Relaxed point defects in Ca4ZrTi3Ge4O20 (P-1)

Each is one defect in a periodic cell, named by the atoms that it adds and removes. Nearby atoms may have rearranged, and its site needn't be the most stable one. Unless it was free, the lattice is the bulk crystal's, which may come from another functional.

V in place of one Ti atom (Ca12Ge12O60Ti8VZr3, charge -1, atomic moments summing to 1.9 μB), loosely relaxed in r2SCAN:
96
Lattice="-6.3004 8.1065 -0.1263 7.1966 2.9324 7.4232 6.5007 5.0734 -7.2727" pbc="T T T"
O -0.121 11.482 -6.173
Ge 0.995 10.141 -5.943
O 5.65 6.122 -5.767
Ti 5.076 7.847 -5.432
O 3.192 7.182 -5.091
O 4.389 9.567 -5.046
O 3.939 12.201 -4.873
O 1.808 10.314 -4.389
Ca 5.662 4.956 -3.811
O 1.274 5.635 -3.791
O 7.962 5.59 -3.699
Ti 3.622 10.605 -3.676
Ti 3.246 2.541 -3.633
O 5.59 7.511 -3.515
Ca 1.204 8.191 -3.497
Ca 7.915 8.177 -3.407
O -1.24 10.94 -3.046
O 5.425 10.904 -2.944
O -3.372 9.052 -2.563
O 3.294 9.007 -2.472
O 2.475 3.578 -2.262
Ge -2.324 7.648 -2.332
O 2.851 11.643 -2.291
O 3.672 5.963 -2.216
Ge 4.353 7.609 -2.246
O 4.054 14.031 -2.239
Ge 11.017 7.591 -2.148
Ti 1.789 5.297 -1.875
Ti 2.186 13.364 -1.921
O -0.065 4.652 -1.563
O 6.614 4.613 -1.493
O 1.215 7.022 -1.541
Ge -0.427 11.112 -1.492
O 6.947 12.703 -1.496
O 7.884 6.98 -1.449
Ge 6.236 11.077 -1.391
O 0.688 9.77 -1.262
O 7.356 9.742 -1.158
O 5.098 7.731 -0.658
O -1.576 7.768 -0.747
O 11.777 7.68 -0.557
Ca 2.492 2.402 -0.284
Ca 9.561 10.393 -0.298
Ca 2.853 10.463 -0.325
O -1.924 3.164 -0.095
O 4.73 3.142 -0.016
Zr 0.349 8.086 -0.013
O 5.09 11.205 -0.038
O 2.673 12.981 0.026
O 2.287 4.907 0.061
Zr 7.031 8.04 0.057
O 9.334 12.937 0.131
Ca -2.126 5.671 0.249
Ca 4.91 13.722 0.313
Ca 4.501 5.684 0.413
O -4.357 8.411 0.583
O 2.287 8.398 0.671
O 8.961 8.346 0.776
O 0.021 6.368 1.174
O 6.707 6.337 1.27
Ge 1.155 5.045 1.432
O 0.429 3.42 1.529
Ge 7.827 5.002 1.505
O -0.507 9.109 1.481
O 0.816 11.483 1.483
O 6.18 9.1 1.563
O 7.449 11.466 1.608
Ti 5.225 2.784 1.939
Ti 5.577 10.822 1.91
Ge -3.61 8.532 2.168
O 3.71 10.153 2.228
O 3.344 2.077 2.261
O 4.558 4.426 2.314
Ge 3.049 8.486 2.261
O 4.913 12.544 2.279
O 4.135 7.126 2.434
Ge 9.707 8.469 2.364
O 10.768 7.072 2.588
O 1.943 5.201 2.982
O 8.637 5.174 3.059
Ca -0.481 7.968 3.439
Ca 6.148 7.901 3.521
O 1.811 8.604 3.532
V 3.781 5.502 3.694
O -0.547 10.506 3.728
O 6.102 10.489 3.813
Ca 1.744 11.144 3.821
O 5.618 5.803 4.407
O 3.43 3.878 4.953
O 3.005 6.578 5.073
O 4.219 8.928 5.128
Ti 2.339 8.221 5.448
O 1.769 10.002 5.779
Ge 6.405 5.959 5.958
O 7.54 4.636 6.216
Zr 0.914 11.025 7.274

V in place of one Ti atom (Ca12Ge12O60Ti8VZr3, charge -3, atomic moments summing to 3.7 μB), relaxed in r2SCAN:
96
Lattice="-6.3004 8.1065 -0.1263 7.1966 2.9324 7.4232 6.5007 5.0734 -7.2727" pbc="T T T"
O -0.122 11.474 -6.185
Ge 0.997 10.136 -5.937
O 5.633 6.098 -5.769
Ti 5.072 7.864 -5.428
O 3.17 7.187 -5.074
O 4.385 9.565 -5.072
O 3.944 12.213 -4.886
O 1.782 10.322 -4.378
Ca 5.644 4.961 -3.807
O 1.259 5.62 -3.794
O 7.946 5.58 -3.711
Ti 3.626 10.606 -3.671
O 5.605 7.525 -3.51
Ca 1.223 8.184 -3.502
Ca 7.922 8.162 -3.407
O -1.22 10.936 -3.055
O 5.463 10.906 -2.959
O -3.375 9.041 -2.552
O 3.298 9.001 -2.459
Ge -2.317 7.646 -2.333
O 2.862 11.647 -2.265
O 4.075 14.027 -2.258
O 2.475 3.579 -2.241
O 3.692 5.955 -2.228
Ge 4.357 7.605 -2.25
Ge 11.02 7.585 -2.155
Ti 1.793 5.282 -1.876
Ti 2.181 13.347 -1.925
O 6.581 4.629 -1.476
O -0.092 4.675 -1.539
O 1.23 7.042 -1.539
Ge -0.431 11.117 -1.497
O 6.939 12.711 -1.472
O 7.891 7 -1.444
Ge 6.235 11.079 -1.393
O 0.688 9.779 -1.251
O 7.363 9.749 -1.152
O 5.097 7.725 -0.657
O -1.576 7.763 -0.742
O 11.776 7.675 -0.562
Ca 2.476 2.415 -0.281
Ca 9.552 10.397 -0.287
Ca 2.845 10.479 -0.314
O -1.942 3.149 -0.113
O 5.079 11.189 -0.051
O 4.716 3.127 -0.025
Zr 0.355 8.079 -0.022
O 2.684 12.998 0.04
O 2.304 4.923 0.076
Zr 7.034 8.039 0.056
O 9.347 12.95 0.14
Ca -2.111 5.657 0.243
Ca 4.918 13.706 0.301
Ca 4.511 5.682 0.403
O -4.358 8.419 0.579
O 2.287 8.402 0.674
O 8.964 8.353 0.774
O 0.023 6.358 1.163
O 6.702 6.331 1.268
Ge 1.154 5.033 1.432
O 0.461 3.395 1.506
Ge 7.829 5.002 1.509
O -0.498 9.095 1.481
O 0.821 11.477 1.459
O 6.175 9.081 1.558
O 7.481 11.45 1.592
Ti 5.221 2.784 1.926
Ti 5.584 10.834 1.91
Ge -3.615 8.533 2.169
O 3.688 10.158 2.243
O 3.333 2.083 2.261
O 4.569 4.429 2.309
Ge 3.043 8.493 2.268
O 4.906 12.543 2.258
O 4.129 7.13 2.428
Ge 9.702 8.471 2.368
O 10.762 7.074 2.576
O 1.918 5.193 2.991
O 8.605 5.167 3.074
Ca -0.495 7.976 3.444
Ca 6.142 7.917 3.519
O 1.8 8.595 3.534
V 3.781 5.504 3.694
O -0.538 10.517 3.725
Ti 10.439 5.469 3.784
O 6.119 10.498 3.824
Ca 1.757 11.134 3.818
O 5.644 5.811 4.397
O 3.435 3.876 4.958
O 2.994 6.576 5.078
O 4.232 8.922 5.128
Ti 2.34 8.222 5.463
O 1.764 10.018 5.781
Ge 6.406 5.97 5.957
O 7.538 4.645 6.226
Zr 0.905 11.034 7.284

V in place of one Ti atom (Ca12Ge12O60Ti8VZr3, charge -2, atomic moments summing to 2.8 μB), loosely relaxed in r2SCAN:
96
Lattice="-6.3004 8.1065 -0.1263 7.1966 2.9324 7.4232 6.5007 5.0734 -7.2727" pbc="T T T"
O -0.123 11.485 -6.163
Ge 0.998 10.14 -5.956
O 5.618 6.11 -5.77
Ti 5.05 7.85 -5.435
O 3.161 7.192 -5.085
O 4.385 9.576 -5.076
O 3.942 12.22 -4.872
O 1.792 10.315 -4.392
Ca 5.652 4.942 -3.826
O 1.263 5.628 -3.79
O 7.944 5.594 -3.702
Ti 3.625 10.606 -3.689
O 5.584 7.517 -3.516
Ca 1.213 8.2 -3.488
Ca 7.873 8.145 -3.41
O -1.229 10.932 -3.051
O 5.439 10.884 -2.951
O -3.365 9.046 -2.564
O 3.289 9.005 -2.47
O 2.469 3.571 -2.258
Ge -2.316 7.639 -2.336
O 2.853 11.648 -2.286
O 3.685 5.958 -2.208
Ge 4.348 7.609 -2.247
O 4.048 14.038 -2.248
Ge 11.015 7.583 -2.14
Ti 1.796 5.287 -1.881
Ti 2.17 13.346 -1.917
O -0.089 4.655 -1.555
O 6.59 4.618 -1.482
O 1.222 7.032 -1.53
Ge -0.433 11.105 -1.491
O 7.889 6.994 -1.444
Ge 6.225 11.083 -1.386
O 6.859 12.726 -1.44
O 0.691 9.77 -1.253
O 7.353 9.745 -1.154
O 5.093 7.731 -0.655
O -1.57 7.785 -0.745
O 11.75 7.698 -0.549
Ca 2.492 2.389 -0.303
Ca 2.847 10.455 -0.33
Ca 9.499 10.456 -0.231
O -1.956 3.146 -0.113
O 4.721 3.128 -0.013
Zr 0.354 8.075 -0.012
O 5.067 11.15 -0.032
O 2.677 12.98 0.029
O 2.3 4.901 0.066
Zr 7.027 8.041 0.059
O 9.353 12.939 0.137
Ca -2.135 5.667 0.213
Ca 4.949 13.675 0.261
Ca 4.518 5.662 0.365
O -4.364 8.427 0.591
O 2.295 8.387 0.69
O 8.952 8.365 0.776
O 0.025 6.356 1.169
O 6.7 6.326 1.26
Ge 1.145 5.021 1.411
O 0.44 3.396 1.519
Ge 7.828 4.997 1.505
O -0.503 9.113 1.491
O 0.812 11.479 1.477
O 6.166 9.076 1.581
O 7.458 11.455 1.586
Ti 5.22 2.776 1.945
Ti 5.582 10.826 1.91
Ge -3.617 8.539 2.177
O 3.711 10.148 2.248
O 3.336 2.089 2.279
O 4.563 4.462 2.304
Ge 3.027 8.497 2.292
O 4.911 12.539 2.256
Ge 9.7 8.471 2.366
O 4.092 7.098 2.483
O 10.761 7.077 2.587
O 1.947 5.189 2.966
O 8.62 5.164 3.064
Ca -0.49 7.973 3.474
O 1.778 8.595 3.532
Ca 6.14 7.941 3.56
Ti 3.746 5.514 3.732
O -0.555 10.534 3.733
Ti 10.441 5.474 3.78
O 6.123 10.515 3.814
Ca 1.759 11.128 3.835
O 5.6 5.779 4.409
O 3.443 3.894 4.915
O 3.001 6.533 5.057
O 4.278 8.911 5.099
V 2.325 8.256 5.463
O 1.737 10.024 5.794
Ge 6.397 5.963 5.967
O 7.528 4.64 6.208
Zr 0.907 11.027 7.279

V in place of one Ti atom (Ca24Ge24O120Ti17VZr6, charge +1), loosely relaxed in r2SCAN:
192
Lattice="-13.3318 0.0671 -0.1845 -5.7697 11.0725 7.2047 -0.696 2.141 -14.6959" pbc="T T T"
O -12.099 2.51 -14.164
O -5.434 2.462 -14.082
O -8.206 3.209 -13.274
O -1.559 3.193 -13.196
Ti -8.79 4.929 -12.953
Ti -15.471 4.99 -13.034
Ge -11.352 2.63 -12.577
O -10.659 4.278 -12.621
Ge -4.684 2.594 -12.491
O -4.017 4.247 -12.537
Ca -8.22 2.052 -11.292
O -12.58 2.743 -11.304
Ca -1.544 2.018 -11.233
O -5.917 2.698 -11.219
O -14.955 4.644 -11.127
O -8.293 4.634 -11.041
Ca -12.663 5.299 -11.014
Ca -5.977 5.259 -10.926
O -15.093 8.056 -10.548
O -8.485 8.019 -10.43
O -10.569 6.14 -10
O -3.902 6.08 -9.897
Ge -9.521 4.729 -9.758
O -11.068 8.844 -9.818
O -10.188 3.077 -9.729
Ge -2.85 4.679 -9.666
O -4.356 8.713 -9.72
O -3.524 3.029 -9.631
Ti -12.064 2.393 -9.394
Ti -5.394 2.357 -9.304
O -13.932 1.754 -9.086
O -12.636 4.128 -9.058
O -13.492 9.822 -9.128
O -7.266 1.717 -8.994
O -5.983 4.087 -8.971
Ge -14.274 8.205 -9.001
O -6.904 9.794 -9.04
Ge -7.625 8.178 -8.895
O -13.146 6.879 -8.774
O -6.505 6.842 -8.685
O -15.427 4.871 -8.267
O -8.77 4.849 -8.176
Ca -4.324 7.526 -7.755
Ca -10.996 7.552 -7.832
O -15.411 8.377 -7.652
O -17.877 10.103 -7.582
Zr -13.139 13.243 -7.569
O -11.574 2 -7.453
Zr -6.833 5.143 -7.46
Zr -13.498 5.17 -7.547
O -8.775 8.319 -7.549
O -11.226 10.08 -7.535
Zr -6.47 13.206 -7.491
O -4.904 1.97 -7.364
Ca -15.665 10.876 -7.274
Ca -9.337 2.759 -7.163
Ca -8.97 10.824 -7.176
Ca -2.669 2.721 -7.069
O -11.567 5.482 -6.835
O -4.903 5.447 -6.748
O -13.476 11.534 -6.386
O -13.83 3.478 -6.327
O -6.803 11.511 -6.269
O -7.167 3.445 -6.242
Ge -12.711 2.14 -6.094
Ge -12.353 10.206 -6.145
Ge -6.046 2.111 -6.007
O -14.358 6.229 -6.047
O -7.695 6.191 -5.952
O -13.055 8.583 -6.03
Ge -5.682 10.175 -6.037
O -6.407 8.558 -5.919
Ti -14.938 7.958 -5.7
Ti -8.273 7.919 -5.603
O -16.807 7.283 -5.39
O -10.15 7.25 -5.287
O -15.606 9.674 -5.322
O -9.311 1.565 -5.198
Ge -10.818 5.597 -5.248
Ge -4.153 5.566 -5.162
O -8.946 9.635 -5.227
O -2.65 1.526 -5.098
O -16.055 12.313 -5.144
O -9.391 12.275 -5.057
O -9.76 4.201 -5.017
O -3.096 4.168 -4.927
O -18.19 10.42 -4.676
O -11.521 10.389 -4.609
O -11.893 2.313 -4.544
O -5.229 2.283 -4.455
Ca -14.345 5.048 -4.087
Ca -7.676 5.008 -3.996
O -12.046 5.699 -3.972
O -5.378 5.666 -3.884
Ti -16.385 10.706 -3.942
Ti -9.716 10.677 -3.852
Ti -10.086 2.601 -3.821
O -14.418 7.617 -3.797
Ti -3.42 2.575 -3.729
O -7.755 7.577 -3.702
Ca -12.119 8.264 -3.685
Ca -5.458 8.227 -3.59
O -14.575 10.995 -3.217
O -8.271 2.88 -3.099
O -7.914 10.967 -3.124
O -1.614 2.853 -2.999
O -16.71 9.107 -2.749
O -10.046 9.076 -2.659
O -10.41 0.999 -2.62
O -17.152 11.755 -2.572
O -3.761 0.959 -2.522
Ge -15.647 7.714 -2.52
O -10.501 11.71 -2.483
O -10.849 3.641 -2.44
O -9.651 6.026 -2.387
Ge -8.985 7.681 -2.43
O -4.193 3.601 -2.348
O -2.99 5.996 -2.304
Ti -11.529 5.355 -2.066
Ti -4.859 5.323 -1.976
O -13.396 4.716 -1.756
O -6.732 4.669 -1.658
O -12.099 7.089 -1.72
Ge -13.757 11.169 -1.667
Ge -7.45 3.047 -1.554
Ge -14.124 3.1 -1.636
O -5.452 7.047 -1.632
Ge -7.095 11.142 -1.574
O -13.01 1.758 -1.406
O -12.634 9.835 -1.436
O -6.336 1.698 -1.325
O -5.971 9.808 -1.345
O -14.897 7.83 -0.934
O -8.236 7.803 -0.843
Ca -17.132 10.559 -0.607
Ca -10.842 2.45 -0.48
Ca -10.474 10.526 -0.511
Ca -4.162 2.417 -0.383
O -14.897 11.309 -0.312
O -8.587 3.175 -0.188
Zr -12.972 8.138 -0.22
O -8.236 11.273 -0.215
O -1.93 3.172 -0.093
O -11.03 4.97 -0.117
Zr -6.303 8.11 -0.13
O -4.368 4.931 -0.034
Ca -8.785 5.707 0.11
Ca -15.467 5.753 0.076
O -11.047 8.447 0.525
O -4.377 8.415 0.591
O -13.299 6.445 1.013
O -6.64 6.406 1.093
Ge -12.175 5.112 1.235
Ge -5.51 5.076 1.318
O -13.821 9.194 1.29
O -12.534 11.563 1.326
O -12.898 3.495 1.367
O -6.245 3.458 1.442
O -7.174 9.155 1.378
O -5.881 11.53 1.429
Ti -14.408 10.926 1.625
Ti -7.745 10.888 1.723
O -15.446 4.565 2.047
Ge -16.951 8.602 1.988
O -16.275 10.25 1.958
O -8.775 4.539 2.109
Ge -10.28 8.566 2.097
O -9.628 10.22 2.076
O -15.893 7.204 2.219
O -9.222 7.174 2.328
O -11.35 5.297 2.79
O -4.701 5.25 2.873
Ca -13.823 8.02 3.235
Ca -7.122 7.967 3.325
Ti -9.52 5.534 3.44
O -11.497 8.654 3.407
O -4.846 8.635 3.45
O -13.879 10.575 3.539
Ti -2.89 5.538 3.6
O -7.245 10.505 3.639
Ca -11.592 11.239 3.646
Ca -18.268 11.263 3.563
Ge -15.119 10.678 4.804
O -15.782 9.024 4.855
O -9.199 8.987 4.949
Ge -8.474 10.639 4.906
V -10.997 8.297 5.261
Ti -4.329 8.288 5.358
O -18.237 10.085 5.517
O -11.556 9.959 5.616
O -14.348 10.79 6.384
O -7.711 10.73 6.485

V in place of one Ti atom (Ca24Ge24O120Ti17VZr6, atomic moments summing to 1 μB), loosely relaxed in r2SCAN:
192
Lattice="-13.3318 0.0671 -0.1845 -5.7697 11.0725 7.2047 -0.696 2.141 -14.6959" pbc="T T T"
O -12.096 2.517 -14.171
O -5.433 2.481 -14.077
O -8.207 3.223 -13.289
O -1.555 3.198 -13.189
Ti -15.471 4.993 -13.035
Ti -8.797 4.946 -12.948
Ge -11.348 2.634 -12.585
O -10.666 4.284 -12.621
Ge -4.684 2.601 -12.49
O -4.012 4.252 -12.527
Ca -8.21 2.052 -11.319
O -12.576 2.741 -11.309
Ca -1.543 2.019 -11.234
O -5.914 2.702 -11.215
O -14.953 4.65 -11.126
O -8.291 4.628 -11.037
Ca -12.659 5.304 -11.013
Ca -5.984 5.263 -10.924
O -15.108 8.022 -10.547
O -8.477 8.023 -10.439
O -10.574 6.135 -9.992
O -3.913 6.076 -9.896
Ge -9.52 4.731 -9.759
O -11.076 8.803 -9.821
O -10.189 3.078 -9.727
Ge -2.849 4.684 -9.666
O -4.353 8.717 -9.716
O -3.522 3.032 -9.63
Ti -12.059 2.397 -9.398
Ti -5.392 2.357 -9.304
O -13.928 1.755 -9.093
O -12.64 4.129 -9.057
O -13.602 9.845 -9.11
O -7.265 1.72 -8.998
O -5.977 4.087 -8.966
Ge -14.29 8.218 -8.995
O -6.894 9.789 -9.028
Ge -7.625 8.176 -8.904
O -13.164 6.883 -8.765
O -6.506 6.838 -8.685
O -15.429 4.87 -8.266
O -8.767 4.841 -8.175
Ca -4.336 7.527 -7.752
Ca -11.01 7.583 -7.836
O -15.439 8.329 -7.639
O -8.77 8.309 -7.553
O -17.866 10.113 -7.582
Zr -13.125 13.233 -7.583
O -11.567 2.01 -7.457
Zr -6.834 5.14 -7.459
Zr -13.499 5.182 -7.55
O -11.193 10.068 -7.487
O -4.902 1.969 -7.363
Ca -15.62 10.848 -7.304
Ca -9.332 2.757 -7.165
Ca -8.978 10.832 -7.219
Ca -2.665 2.724 -7.073
O -11.567 5.494 -6.836
O -4.904 5.448 -6.743
O -13.46 11.547 -6.363
O -13.828 3.482 -6.331
O -6.8 11.518 -6.275
O -7.163 3.442 -6.238
Ge -12.707 2.146 -6.1
Ge -12.34 10.206 -6.141
Ge -6.043 2.104 -6.005
O -14.361 6.224 -6.039
O -7.691 6.196 -5.952
O -13.073 8.591 -6.008
Ge -5.677 10.184 -6.042
O -6.402 8.565 -5.922
Ti -14.944 7.955 -5.702
Ti -8.274 7.928 -5.612
O -16.816 7.284 -5.372
O -10.146 7.258 -5.282
O -15.61 9.675 -5.325
O -9.312 1.569 -5.199
Ge -10.817 5.606 -5.25
Ge -4.154 5.564 -5.156
O -8.941 9.645 -5.238
O -2.642 1.537 -5.108
O -16.054 12.314 -5.149
O -9.392 12.281 -5.056
O -9.758 4.209 -5.021
O -3.096 4.169 -4.926
O -18.193 10.424 -4.674
O -11.526 10.386 -4.587
O -11.891 2.32 -4.548
O -5.226 2.271 -4.453
Ca -14.347 5.051 -4.083
Ca -7.68 5.019 -3.992
O -12.047 5.705 -3.974
Ti -16.384 10.712 -3.95
O -5.383 5.663 -3.88
Ti -9.719 10.679 -3.863
Ti -10.083 2.608 -3.823
O -14.423 7.615 -3.791
Ti -3.419 2.564 -3.727
O -7.752 7.584 -3.704
Ca -12.127 8.268 -3.679
Ca -5.455 8.229 -3.592
O -14.575 11 -3.22
O -8.273 2.892 -3.097
O -7.91 10.967 -3.131
O -1.61 2.86 -3.001
O -16.709 9.113 -2.749
O -10.043 9.079 -2.661
O -10.408 1.009 -2.62
O -17.153 11.756 -2.573
O -3.746 0.961 -2.534
Ge -15.649 7.717 -2.515
O -10.492 11.715 -2.482
O -10.852 3.646 -2.444
O -4.191 3.606 -2.35
O -9.652 6.033 -2.389
Ge -8.982 7.686 -2.43
O -2.99 5.998 -2.294
Ti -11.528 5.361 -2.067
Ti -4.861 5.322 -1.972
O -13.396 4.719 -1.758
O -6.73 4.674 -1.662
O -12.107 7.09 -1.721
Ge -13.758 11.174 -1.669
Ge -14.123 3.102 -1.636
O -5.448 7.051 -1.631
Ge -7.092 11.143 -1.581
Ge -7.451 3.053 -1.548
O -12.998 1.77 -1.405
O -12.635 9.841 -1.435
O -6.334 1.71 -1.321
O -5.97 9.807 -1.346
O -14.898 7.838 -0.93
O -8.231 7.803 -0.844
Ca -17.133 10.565 -0.605
Ca -10.835 2.454 -0.481
Ca -10.462 10.524 -0.514
Ca -4.163 2.416 -0.389
O -14.898 11.312 -0.312
O -8.591 3.194 -0.188
Zr -12.966 8.144 -0.212
O -8.23 11.281 -0.223
O -1.932 3.174 -0.095
O -11.032 4.971 -0.123
Zr -6.301 8.111 -0.123
Zr -0.005 0.003 -0.002
O -4.372 4.936 -0.029
Ca -8.797 5.72 0.146
Ca -15.469 5.758 0.077
O -11.037 8.448 0.504
O -4.37 8.416 0.59
O -13.302 6.44 0.999
O -6.641 6.41 1.094
Ge -12.177 5.109 1.229
Ge -5.513 5.079 1.327
O -13.829 9.193 1.295
O -12.536 11.558 1.318
O -12.901 3.492 1.357
O -6.243 3.461 1.446
O -7.162 9.161 1.383
O -5.868 11.533 1.408
Ti -14.407 10.924 1.631
Ti -7.74 10.894 1.722
O -15.447 4.567 2.04
Ge -16.952 8.6 1.992
O -9.612 10.22 2.043
O -16.28 10.252 1.956
O -8.786 4.54 2.132
Ge -10.294 8.572 2.095
O -15.892 7.205 2.222
O -9.233 7.171 2.316
O -11.356 5.285 2.781
O -4.699 5.25 2.878
Ca -13.806 8.018 3.265
Ti -16.215 5.605 3.42
Ca -7.16 8.004 3.356
O -11.528 8.672 3.359
Ti -9.546 5.567 3.474
O -4.852 8.635 3.45
O -13.883 10.589 3.541
O -7.219 10.562 3.627
Ca -11.577 11.203 3.639
Ca -18.257 11.266 3.554
O -15.793 9.037 4.843
Ge -15.117 10.686 4.81
O -9.093 8.978 4.934
Ge -8.456 10.634 4.902
V -11 8.301 5.265
Ti -4.33 8.292 5.358
O -18.248 10.089 5.512
O -11.537 9.994 5.616
O -14.35 10.792 6.388
O -7.702 10.781 6.487

V in place of one Ti atom (Ca12Ge12O60Ti8VZr3, charge +1), loosely relaxed in HSE06:
96
Lattice="-6.3004 8.1065 -0.1263 7.1966 2.9324 7.4232 6.5007 5.0734 -7.2727" pbc="T T T"
Zr 6.481 5.088 -7.24
O -0.131 11.476 -6.204
Ge 0.983 10.148 -5.965
O 5.66 6.133 -5.771
Ti 5.061 7.877 -5.41
O 3.21 7.172 -5.115
O 4.41 9.571 -5.031
O 3.934 12.217 -4.865
O 1.84 10.312 -4.443
Ca 5.648 4.964 -3.797
O 1.306 5.639 -3.783
O 7.961 5.609 -3.697
Ti 3.61 10.623 -3.661
Ti 3.251 2.538 -3.634
O 5.57 7.51 -3.52
Ca 1.208 8.199 -3.497
Ca 7.869 8.163 -3.4
O -1.254 10.934 -3.025
O 5.423 10.94 -2.926
O -3.381 9.031 -2.561
O 3.305 9.015 -2.478
O 2.485 3.571 -2.26
Ge -2.331 7.64 -2.335
O 2.838 11.649 -2.31
O 3.678 5.972 -2.187
Ge 4.35 7.616 -2.243
Ge 11.013 7.585 -2.157
O 4.025 14.057 -2.234
Ti 1.814 5.277 -1.883
Ti 2.164 13.37 -1.918
O -0.041 4.623 -1.59
O 6.606 4.6 -1.492
O 1.24 7.009 -1.54
Ge -0.422 11.098 -1.489
O 7.052 12.676 -1.539
O 7.883 6.979 -1.446
Ge 6.26 11.076 -1.393
O 0.686 9.759 -1.254
O 7.374 9.746 -1.157
O -1.553 7.719 -0.767
O 5.111 7.732 -0.667
O 11.788 7.685 -0.588
Ca 2.503 2.39 -0.298
Ca 2.88 10.461 -0.344
Ca 9.55 10.42 -0.248
O -1.918 3.175 -0.086
Zr 0.38 8.051 -0.06
O 4.75 3.127 0.004
O 5.135 11.248 -0.038
O 2.641 12.969 0.022
O 2.293 4.904 0.064
Zr 7.033 8.043 0.058
O 9.297 12.94 0.07
Ca 4.543 5.643 0.313
Ca -2.144 5.69 0.296
Ca 4.856 13.75 0.361
O -4.38 8.409 0.585
O 2.27 8.403 0.721
O 8.958 8.361 0.779
O 0.052 6.382 1.184
O 6.713 6.354 1.283
Ge 1.164 5.046 1.425
Ge 7.819 5.009 1.512
O -0.487 9.129 1.462
O 6.174 9.113 1.545
O 0.768 11.519 1.531
O 0.43 3.441 1.561
O 7.456 11.477 1.614
Ti -1.059 10.81 1.792
Ti 5.593 10.828 1.909
O 3.369 2.061 2.24
Ge -3.628 8.531 2.168
O 3.726 10.144 2.233
O 4.543 4.481 2.314
Ge 3.054 8.507 2.282
O 4.916 12.531 2.303
Ge 9.715 8.47 2.359
O 4.101 7.113 2.51
O 10.76 7.069 2.595
O 1.987 5.225 2.974
O 8.646 5.17 3.054
Ca -0.48 7.945 3.414
Ca 6.223 7.901 3.487
Ti 3.818 5.466 3.617
O 1.848 8.611 3.596
O -0.569 10.507 3.711
O 6.082 10.44 3.814
Ca 1.737 11.174 3.849
O 5.533 5.833 4.456
O 3.479 3.93 4.883
O 2.957 6.664 5.061
O 4.117 8.941 5.148
V 2.335 8.235 5.444
O 1.768 9.874 5.815
Ge 6.405 5.962 5.977
O 7.498 4.598 6.183

V in place of one Ti atom (Ca12Ge12O60Ti8VZr3, atomic moments summing to 1 μB), loosely relaxed in HSE06:
96
Lattice="-6.3004 8.1065 -0.1263 7.1966 2.9324 7.4232 6.5007 5.0734 -7.2727" pbc="T T T"
Zr 0.205 13.172 -7.391
O -0.113 11.482 -6.186
Ge 1.002 10.144 -5.958
O 5.662 6.134 -5.782
Ti 5.06 7.862 -5.423
O 3.208 7.168 -5.104
O 4.398 9.569 -5.047
O 3.933 12.217 -4.862
O 1.826 10.303 -4.414
Ca 5.654 4.953 -3.818
O 1.296 5.636 -3.782
O 7.96 5.61 -3.694
Ti 3.618 10.613 -3.673
O 5.571 7.506 -3.522
Ca 1.212 8.195 -3.494
Ca 7.865 8.169 -3.39
O -1.25 10.941 -3.026
O 5.41 10.897 -2.933
O -3.363 9.035 -2.578
O 3.3 9.005 -2.48
O 2.488 3.574 -2.268
Ge -2.309 7.64 -2.336
O 2.845 11.655 -2.31
O 3.672 5.972 -2.191
Ge 4.353 7.612 -2.243
Ge 11.012 7.593 -2.151
O 4.021 14.066 -2.235
Ti 1.811 5.275 -1.886
Ti 2.166 13.368 -1.914
O -0.037 4.612 -1.578
O 6.609 4.601 -1.488
O 1.22 7.002 -1.534
Ge -0.424 11.101 -1.486
O 6.934 12.699 -1.519
O 7.877 6.977 -1.439
Ge 6.241 11.082 -1.394
O 7.352 9.741 -1.152
O 0.69 9.768 -1.247
O -1.549 7.771 -0.758
O 5.11 7.724 -0.665
O 11.793 7.68 -0.584
Ca 2.51 2.384 -0.312
Ca 9.529 10.449 -0.256
Ca 2.878 10.458 -0.346
O -1.919 3.158 -0.09
O 4.747 3.134 0.004
Zr 0.375 8.064 -0.043
O 5.108 11.201 -0.031
O 2.654 12.972 0.023
O 2.294 4.898 0.061
Zr 7.029 8.045 0.065
O 9.333 12.934 0.115
Ca 4.538 5.646 0.341
Ca -2.149 5.689 0.255
Ca 4.91 13.708 0.307
O -4.375 8.429 0.595
O 2.282 8.405 0.698
O 8.95 8.376 0.78
O 0.049 6.376 1.17
O 6.715 6.346 1.275
Ge 1.158 5.039 1.416
Ge 7.826 5.01 1.511
O -0.488 9.138 1.476
O 0.772 11.521 1.521
O 0.425 3.435 1.553
O 6.174 9.102 1.568
O 7.453 11.477 1.6
Ti -1.064 10.832 1.809
Ti 5.595 10.825 1.907
Ge -3.621 8.536 2.176
O 3.733 10.146 2.224
O 3.37 2.066 2.255
O 4.534 4.479 2.329
Ge 3.035 8.512 2.281
O 4.925 12.545 2.284
Ge 9.709 8.466 2.359
O 4.087 7.112 2.502
O 10.759 7.072 2.591
O 1.975 5.211 2.964
O 8.651 5.158 3.054
Ca -0.467 7.948 3.444
Ca 6.167 7.944 3.545
O 1.813 8.622 3.547
Ti 3.79 5.497 3.649
O -0.569 10.525 3.718
Ti 4.152 13.566 3.652
O 6.112 10.493 3.807
Ca 1.751 11.141 3.846
O 5.541 5.83 4.449
O 3.467 3.924 4.893
O 2.942 6.612 5.055
O 4.243 8.925 5.126
V 2.338 8.239 5.447
O 1.798 9.92 5.815
Ge 6.405 5.95 5.973
O 7.51 4.602 6.185
